Relaxed structures: amorphous As18Se68.9S13.1

A learned potential made each cell by melting and quenching, and set its density. DFT then relaxed only the atoms.

A cell of the glass (As14S10Se54), relaxed in r2SCAN-D3:
78
Lattice="13.4164 0 0 0 13.4164 0 0 0 13.4164" pbc="T T T"
Se 2.035 2.771 0.072
Se 5.706 4.066 0.072
Se 1.966 6.561 0.098
Se 4.211 7.224 0.278
S 5.115 12.808 0.513
Se 4.983 10.688 0.623
Se 0.407 1.556 1.128
Se 12.887 9.262 1.09
Se 8.895 13.031 1.086
Se 1.9 4.703 1.485
Se 8.768 5.665 1.541
Se 12.384 11.441 1.684
Se 10.541 0.998 2.026
Se 5.073 3.634 2.328
Se 9.506 7.749 2.357
Se 11.834 7.843 2.664
Se 1.875 0.404 2.832
S 6.95 0.847 3.111
Se 7.105 3.067 3.345
Se 3.98 6.45 3.57
Se 0.711 11.961 3.553
Se 2.383 8.178 3.878
S 10.875 0.383 4.12
Se 1.243 2.44 4.24
Se 10.76 3.854 4.235
As 5.871 9.179 4.22
S 7.987 9.874 4.338
Se 0.332 5.336 4.62
Se 6.799 0.037 5.126
Se 9.763 1.979 5.2
Se 5.627 6.925 5.19
Se 4.513 0.334 5.554
As 1.063 7.38 5.7
Se 4.651 10.378 5.891
As 4.317 2.709 5.997
Se 8.84 6.189 5.98
As 12.019 4.618 6.144
S 10.978 6.659 6.293
Se 11.601 10.052 6.265
Se 1.98 2.111 6.408
Se 8.554 10.03 6.461
As 0.43 11.034 6.592
As 10.527 12.007 7.033
S 2.579 6.604 7.187
Se 12.847 12.933 7.617
Se 5.975 10.718 7.844
Se 7.809 6.94 7.94
Se 5.224 2.396 8.201
S 1.307 9.649 8.229
Se 0.945 6.029 8.552
Se 3.218 12.679 8.806
As 13.137 8.204 8.852
Se 11.028 2.158 9.043
Se 5.341 4.514 9.203
S 7.459 5.14 9.224
Se 9.464 11.795 9.266
As 4.209 10.612 9.503
S 10.864 5.653 10.112
As 1.319 12.42 10.237
As 9.888 9.673 10.3
Se 1.049 1.379 10.466
As 10.071 3.592 10.728
Se 12.12 10.462 10.728
S 5.911 11.434 10.843
As 12.12 1.051 10.9
Se 13.371 8.533 11.233
Se 7.154 1.199 11.332
Se 5.097 7.241 11.437
As 5.07 13.333 11.606
Se 10.596 6.503 12.144
Se 7.155 7.873 12.295
Se 11.709 2.908 12.39
Se 8.978 10.215 12.492
As 8.329 5.737 12.592
Se 1.986 12.341 12.639
Se 10.492 11.933 13.076
Se 2.688 10.214 13.181
Se 7.316 2.255 13.381

A cell of the glass (As14S11Se55), relaxed in r2SCAN-D3:
80
Lattice="13.5286 0 0 0 13.5286 0 0 0 13.5286" pbc="T T T"
Se 1.323 0.031 0.152
Se 12.755 10.49 0.263
Se 8.956 3.397 0.732
As 6.455 10.375 0.842
Se 8.314 13.406 1.078
S 11.739 6.36 1.429
Se 7.449 2.032 1.79
Se 5.811 5.286 1.808
Se 9.877 9.428 1.835
Se 9.739 7.084 2
As 4.573 7.372 2.005
S 2.19 10.024 2.245
As 0.258 11.214 2.343
Se 11.276 0.591 2.519
Se 3.671 11.622 2.511
Se 7.103 12.006 2.511
Se 6.497 8.751 2.604
Se 12.546 2.438 3.192
Se 2.279 3.499 3.425
Se 12.606 9.548 3.639
S 1.093 1.711 3.782
Se 6.03 4.444 4.001
Se 3.635 7.183 4.197
Se 9.823 4.162 4.255
Se 10.614 12.71 4.292
As 3.561 11.559 4.928
Se 8.561 0.054 4.999
Se 12.048 4.805 4.953
Se 4.473 0.236 5.137
As 5.849 6.698 5.118
Se 1.203 12.11 5.273
As 9.122 6.013 5.611
As 2.625 4.255 5.733
Se 0.355 9.985 5.654
S 11.221 6.757 5.791
Se 6.948 10.906 5.966
Se 1.102 6.14 6.238
S 10.289 10.029 6.633
Se 0.969 2.814 6.762
Se 5.609 9.129 6.92
As 6.88 3.952 7.105
S 12.27 0.398 7.211
S 10.823 1.841 7.206
Se 8.884 0.816 7.251
Se 5.336 5.867 7.287
Se 5.271 13.503 7.357
Se 8.931 4.877 7.83
As 8.463 10.559 7.87
Se 0.656 4.779 8.152
Se 7.455 8.357 8.202
As 11.781 10.297 8.349
Se 4.344 1.906 8.427
S 12.843 8.281 8.542
Se 1.595 13.233 8.598
S 2.129 11.103 8.812
Se 6.28 2.973 9.201
As 12.853 13.412 9.393
As 11.105 7.49 9.766
S 10.383 9.673 10.096
Se 9.392 13.092 10.272
Se 3.608 11.022 10.439
Se 13.237 1.974 10.475
Se 2.534 3.995 10.749
Se 4.675 7.171 10.709
Se 7.228 12.441 10.774
Se 2.678 6.203 11.444
Se 12.709 7.1 11.508
Se 6.316 0.924 11.701
Se 8.149 6.197 11.851
As 2.916 0.817 12.004
Se 11.383 1.937 12.052
Se 8.058 3.893 12.058
Se 10.801 13.256 12.231
Se 2.492 10.118 12.305
As 0.649 11.699 12.299
Se 6.146 7.212 12.546
S 3.229 2.944 12.669
Se 11.798 5.465 12.94
Se 4.836 0.046 13.274
Se 8.705 10.046 13.43

A cell of the glass (As14S10Se54), relaxed in r2SCAN-D3:
78
Lattice="13.4164 0 0 0 13.4164 0 0 0 13.4164" pbc="T T T"
Se 5.408 11.34 0.553
Se 7.946 2.835 0.707
Se 2.944 7.208 0.676
S 0.001 3.29 0.891
Se 1.366 10.223 0.996
Se 9.615 12.501 0.98
Se 6.268 1.262 1.187
Se 8.245 6.868 1.239
Se 1.577 1.946 1.403
Se 6.386 8.255 1.522
Se 0.201 12.202 1.567
As 4.831 6.459 1.976
Se 3.286 3.504 2.208
Se 11.333 8.616 2.47
As 5.103 2.211 3.079
Se 11.24 6.254 3.183
Se 10.802 1.829 3.258
Se 3.971 0.1 3.432
As 8.881 10.66 3.887
Se 8.808 0.848 3.994
Se 1.696 6.709 4.006
As 0.04 12.254 4.025
Se 3.984 7.196 4.137
S 10.928 9.702 4.294
Se 7.459 5.659 4.398
Se 1.587 10.467 4.483
Se 5.386 10.447 4.627
Se 1.436 4.535 4.889
Se 9.826 6.173 4.937
As 5.712 12.826 4.951
Se 1.173 0.73 5.131
As 11.569 2.907 5.303
Se 7.404 9.492 5.412
Se 9.329 12.483 5.413
Se 12.601 1.008 6.362
S 7.147 4.926 6.413
S 9.75 2.53 6.638
S 4.455 13.372 6.781
Se 0.288 4.882 6.908
As 1.781 10.861 6.884
Se 2.324 8.523 7.235
Se 12.865 10.847 7.624
Se 7.203 6.554 7.938
S 2.746 2.875 8.215
S 10.022 3.829 8.184
S 5.339 12.428 8.344
S 1.846 4.696 8.486
Se 7.175 0.139 8.838
Se 5.029 6.584 8.828
As 4.015 8.8 8.931
Se 1.517 1.263 8.952
Se 7.508 9.778 8.98
Se 8.771 11.659 9.106
Se 11.083 0.571 9.613
As 11.675 2.912 9.565
As 0.012 9.776 9.703
Se 6.731 3.581 10.493
Se 12.17 6.574 10.54
Se 2.542 7.6 10.489
Se 10.387 8.019 10.744
Se 1.134 11.68 10.726
Se 5.416 1.688 10.835
Se 11.421 10.177 10.951
Se 6.505 9.346 11.182
Se 1.859 1.397 11.419
As 9.675 1.022 11.552
Se 3.498 2.986 11.58
Se 10.519 3.284 11.651
Se 4.003 6.595 12.027
As 7.023 11.455 12.185
Se 0.641 4.26 12.311
As 2.623 10.662 12.358
Se 8.231 6.033 12.474
Se 13.396 6.473 12.628
As 6.587 4.329 12.8
Se 3.806 12.694 12.87
S 11.071 13.356 12.99
Se 8.858 10.499 13.41

A cell of the glass (As14S10Se53), relaxed in r2SCAN-D3:
77
Lattice="13.3558 0 0 0 13.3558 0 0 0 13.3558" pbc="T T T"
Se 9.305 3.93 0.349
Se 4.466 12.503 0.303
As 0.604 6.31 0.402
Se 0.471 8.758 0.472
Se 9.045 1.71 0.926
Se 3.676 4.015 0.859
Se 9.554 9.297 1.217
Se 2.602 9.158 1.376
Se 6.752 1.51 1.514
Se 5.959 9.485 1.649
As 12.622 0.648 1.857
S 11.974 11.815 1.854
Se 8.869 7.172 2.058
Se 12.306 6.554 2.169
Se 7.919 10.598 2.326
Se 11.386 4.435 2.644
Se 3.804 2.879 2.922
Se 6.16 5.595 2.877
As 6.895 7.865 3.225
Se 1.203 0.372 3.26
Se 2.705 8.198 3.534
Se 1.589 2.655 3.663
Se 11.244 11.537 3.944
S 3.865 11.717 3.874
As 9.805 1.022 4.17
As 12.492 9.463 4.274
Se 8.147 2.731 4.358
Se 5.921 12.296 4.527
Se 11.434 4.302 5.035
Se 5.092 5.298 4.989
S 10.836 8.026 4.961
As 3.513 9.855 5.113
Se 11.793 2.048 5.316
Se 9.061 9.08 5.713
S 8.829 13.1 5.798
Se 1.623 11.15 5.932
Se 3.281 1.041 6.213
As 7.398 1.433 6.294
As 6.324 6.858 6.333
Se 13.327 9.595 6.497
Se 8.428 5.739 6.752
Se 5.787 11.711 6.805
Se 3.306 3.181 7.148
Se 0.84 5.977 7.093
Se 0.997 3.746 7.7
Se 8.891 2.284 7.98
Se 8.878 8.641 8.065
As 3.929 13.008 8.144
Se 5.175 6.116 8.308
Se 7.687 4.22 8.427
Se 3.742 8.02 8.364
S 5.353 1.114 9.124
As 1.904 6.724 9.178
Se 8.766 10.718 9.154
Se 11.998 8.543 9.501
S 11.826 11.714 9.474
Se 6.495 11.046 9.625
Se 11.798 0.519 9.732
As 3.707 2.515 9.718
Se 0.984 8.889 9.704
Se 1.935 1.069 9.8
Se 0.17 3.762 11.148
Se 8.738 3.995 11.329
Se 8.837 6.336 11.421
S 5.516 7.883 11.36
Se 10.109 0.907 11.492
S 11.236 8.987 11.519
As 11.839 11.191 11.714
As 6.212 9.992 11.788
Se 4.052 11.1 11.859
Se 9.579 12.085 12.047
Se 12.366 5.599 12.098
Se 7 6.977 12.729
Se 5.842 0.895 12.778
S 2.886 2.44 12.923
S 0.142 0.548 13.119
As 0.659 2.749 13.287

A cell of the glass (As14S10Se53), relaxed in r2SCAN-D3:
77
Lattice="13.3558 0 0 0 13.3558 0 0 0 13.3558" pbc="T T T"
Se 2.083 4.737 0.229
Se 4.341 4.907 0.317
Se 3.711 1.593 0.758
Se 10.005 7.279 0.817
Se 10.304 2.807 0.897
As 2.489 11.936 1.049
Se 4.728 12.895 1.247
Se 2.805 9.661 1.644
S 8.946 12.988 1.697
S 8.28 7.806 2.051
S 12.423 10.236 2.059
Se 6.822 6.108 2.225
Se 1.532 5.426 2.511
Se 11.615 7.111 2.564
Se 12.585 12.366 2.602
Se 10.019 1.414 2.72
Se 12.646 4.982 2.727
Se 1.405 1.652 2.851
Se 8.109 4.289 2.865
Se 8.901 11.466 3.243
S 5.969 9.871 3.282
As 1.579 12.623 3.252
Se 3.834 9.584 3.765
As 6.658 11.877 4.156
Se 4.78 2.525 4.361
Se 13.213 2.134 4.582
As 7.077 1.938 4.97
Se 8.137 4.107 5.23
Se 10.532 9.233 5.369
Se 12.865 9.624 5.745
S 4.027 12.588 5.694
Se 1.432 3.415 5.84
Se 10.255 6.995 5.905
Se 10.247 1.152 6.35
As 4.245 1.441 6.444
Se 7.293 11.191 6.389
As 12.911 11.948 6.473
Se 10.5 12.169 6.538
S 2.332 9.163 6.917
Se 4.524 9.284 6.94
S 6.448 1.527 7.108
As 5.126 11.618 7.402
Se 0.111 3.949 7.663
Se 6.127 5.364 7.81
Se 7.2 7.442 7.985
Se 9.5 6.987 8.136
As 10.756 1.475 8.688
Se 13.167 1.876 8.719
Se 10.132 3.791 8.712
S 12.965 11.894 8.766
As 1.393 9.056 8.996
Se 1.696 12.533 9.122
Se 4.524 2.916 9.373
Se 2.4 7.066 9.933
As 5.272 5.081 10.052
S 6.268 9.783 10.14
Se 7.318 13.055 10.185
Se 2.652 10.675 10.262
Se 11.258 8.414 10.396
Se 9.888 10.287 10.351
Se 2.534 2.887 10.654
Se 10.209 4.237 11.027
S 7.166 4.619 11.31
As 8.016 9.143 11.44
As 5.829 11.592 11.468
Se 11.51 0.396 11.842
Se 8.144 1.1 11.867
Se 12.409 4.099 11.875
Se 2.644 1.01 11.982
Se 2.784 7.895 12.163
Se 13.069 12.049 12.217
Se 6.619 2.794 12.42
Se 12.664 8.59 12.385
Se 4.845 7.223 12.81
Se 7.291 10.705 13.145
As 12.412 2.097 13.267
As 11.555 10.508 13.303

A cell of the glass (As14S11Se55), relaxed in r2SCAN-D3:
80
Lattice="13.5286 0 0 0 13.5286 0 0 0 13.5286" pbc="T T T"
Se 1.618 6.317 0.343
S 12.991 7.13 0.279
S 3.6 9.839 0.36
Se 13.45 3.068 0.814
Se 5.915 4.723 0.896
As 7.982 8.216 0.987
Se 3.258 1.769 1.114
Se 9.484 3.731 1.09
S 9.948 7.103 1.151
As 3.932 13.02 1.416
Se 0.99 1.21 1.666
Se 1.023 4.873 2
Se 4.372 8.569 1.975
As 8.241 2.064 2.254
Se 6.025 3.164 2.579
Se 11.077 0.27 2.696
As 9.312 5.537 2.67
S 1.052 9.393 2.7
As 9.566 11.92 3.043
S 6.327 11.445 3.15
Se 13.267 11.205 3.199
Se 8.254 8.729 3.448
Se 5.357 13.414 3.369
Se 11.18 10.112 3.51
S 11.412 5.331 3.566
As 4.737 10.013 3.914
Se 0.651 7.978 4.297
Se 8.759 2.601 4.526
As 10.99 1.679 4.686
Se 6.291 8.313 4.669
As 0.836 1.347 5.031
Se 2.265 12.894 5.146
Se 2.344 3.186 5.305
Se 8.769 12.433 5.272
Se 0.372 11.578 5.48
S 0.568 4.427 5.635
Se 11.173 6.007 5.638
Se 2.625 7.765 5.634
Se 6.065 4.251 6.084
Se 10.655 13.406 6.256
Se 5.264 2.108 6.644
Se 8.786 9.174 6.881
Se 10.924 4.083 7.003
Se 4.84 5.897 7.183
Se 5.785 12.322 7.227
Se 2.971 9.366 7.25
Se 0.09 1.342 7.405
Se 8.334 6.913 7.459
As 7.032 0.791 7.734
As 13.27 3.68 7.684
Se 10.833 9.576 7.921
Se 6.356 6.979 8.692
Se 0.78 6.76 8.889
Se 1.272 8.97 8.97
As 4.389 13.033 9.079
Se 9.817 1.952 9.279
Se 2.877 3.739 9.395
As 11.072 13.461 9.784
Se 6.285 0.669 10.039
Se 9.136 12.066 10.105
Se 2.579 5.841 10.239
Se 10.279 10.011 10.161
Se 10.014 5.532 10.277
Se 4.106 10.962 10.281
Se 0.995 12.508 10.316
S 1.36 2.736 10.839
Se 6.349 4.852 10.936
Se 6.194 10.225 11.078
Se 2.134 0.849 11.459
S 11.374 4.298 11.507
As 9.991 2.495 11.642
Se 8.194 6.17 11.619
Se 11.611 0.741 12.025
S 1.301 11.254 12.102
Se 12.62 8.524 12.227
Se 6.098 3.199 12.578
Se 12.896 10.762 13.061
S 5.446 12.889 13.298
Se 8.84 10.069 13.433
As 5.838 10.618 13.446
